Relaxed structures from a DFT study of the aqueous cleavage of the Si-N bond of Si(NH2)2F-NHSiH3 (a cluster model of silicon nitride) by OH⁻; 1 further explicit water

They can include metastable forms and fragments. Learned potentials proposed many of the starting structures.

The reactants' complex (1 F, 11 H, 3 N, 2 O and 2 Si atoms, charge -1, singlet), relaxed in B3LYP-D4 in a continuum of water:
19
pbc="F F F"
N -0.68 -0.861 -1.761
Si -1.135 -0.147 -0.268
N -1.621 -1.413 0.751
F -2.362 0.917 -0.545
N 0.056 0.845 0.42
Si 0.028 2.532 0.763
O 2.472 -0.449 1.007
O 2.084 -1.769 -1.209
H -0.538 -0.242 -2.56
H -1.187 -1.692 -2.067
H -1.774 -1.252 1.744
H -2.181 -2.193 0.411
H 1.167 -1.514 -1.448
H 1.327 2.895 1.384
H -1.062 2.912 1.703
H -0.156 3.37 -0.454
H 0.96 0.358 0.671
H 2.249 -1.282 -0.326
H 2.355 -1.015 1.784

The products' complex (1 F, 11 H, 3 N, 2 O and 2 Si atoms, charge -1, singlet), relaxed in B3LYP-D4 in a continuum of water:
19
pbc="F F F"
N -1.445 1.04 -0.201
Si -0.501 2.017 0.865
N -0.519 1.163 2.368
F -1.355 3.375 1.279
N 0.293 -1.549 -0.292
Si 0.181 -2.502 -1.731
O 0.865 2.459 0.202
O 2.458 0.385 -0.337
H -2.387 0.77 0.076
H 1.884 1.185 -0.136
H -0.226 1.666 3.205
H -0.106 0.232 2.378
H 0.339 -2.049 0.598
H -1.053 -3.332 -1.854
H 0.217 -1.574 -2.888
H 1.343 -3.423 -1.787
H -0.372 -0.763 -0.21
H -1.425 1.258 -1.196
H 1.81 -0.357 -0.339

An intermediate (1 F, 11 H, 3 N, 2 O and 2 Si atoms, charge -1, singlet), relaxed in B3LYP-D4 in a continuum of water:
19
pbc="F F F"
N -1.13 0.206 -1.513
Si -0.327 0.838 -0.057
N -0.878 2.296 0.722
F -1.528 -0.081 0.916
N 0.892 -0.225 0.647
Si 0.621 -1.448 1.818
O 0.488 -1.942 -2.155
O 0.846 1.769 -1.005
H -1.111 0.821 -2.325
H -2.08 -0.138 -1.384
H -0.306 3.135 0.687
H -1.407 2.24 1.586
H 1.088 -1.916 -1.394
H -0.238 -2.57 1.35
H 1.95 -2.046 2.148
H 0.049 -0.977 3.111
H -0.138 -1.177 -1.96
H 1.864 -0.01 0.436
H 1.344 1.223 -1.627

An intermediate (1 F, 11 H, 3 N, 2 O and 2 Si atoms, charge -1, singlet), relaxed in B3LYP-D4 in a continuum of water:
19
pbc="F F F"
N 0.312 0.135 1.779
Si -0.25 1.176 0.505
N -1.904 1.26 0.007
F -0.465 2.507 1.563
N -0.073 -0.486 -0.802
Si -0.574 -2.107 -0.296
O 0.893 1.952 -0.425
O 2.464 0.218 -1.559
H 0.981 -0.607 1.592
H 0.542 0.582 2.664
H -2.391 0.522 -0.491
H -2.552 1.837 0.537
H -0.575 -0.201 -1.65
H 0.477 -2.662 0.583
H -1.87 -2.032 0.413
H -0.727 -2.983 -1.485
H 1.563 1.333 -0.883
H 0.948 -0.444 -1.085
H 3.198 -0.001 -0.966

An intermediate (1 F, 11 H, 3 N, 2 O and 2 Si atoms, charge -1, singlet), relaxed in B3LYP-D4 in a continuum of water:
19
pbc="F F F"
N 0.187 -1.28 -1.225
Si -0.072 0.584 -0.483
N -1.141 0.912 -1.804
F -0.332 2.176 0.148
N -0.595 -0.112 1.034
Si -1.091 0.766 2.428
O 1.564 0.853 -0.665
O 2.902 -1.37 -0.606
H -0.528 -1.96 -0.957
H 0.223 -1.279 -2.248
H -1.738 1.734 -1.779
H -1.526 0.189 -2.404
H -0.614 -1.125 1.135
H -1.435 -0.233 3.479
H -0.04 1.653 2.996
H -2.299 1.609 2.216
H 2.149 0.014 -0.639
H 1.125 -1.615 -0.905
H 3.263 -1.516 0.28
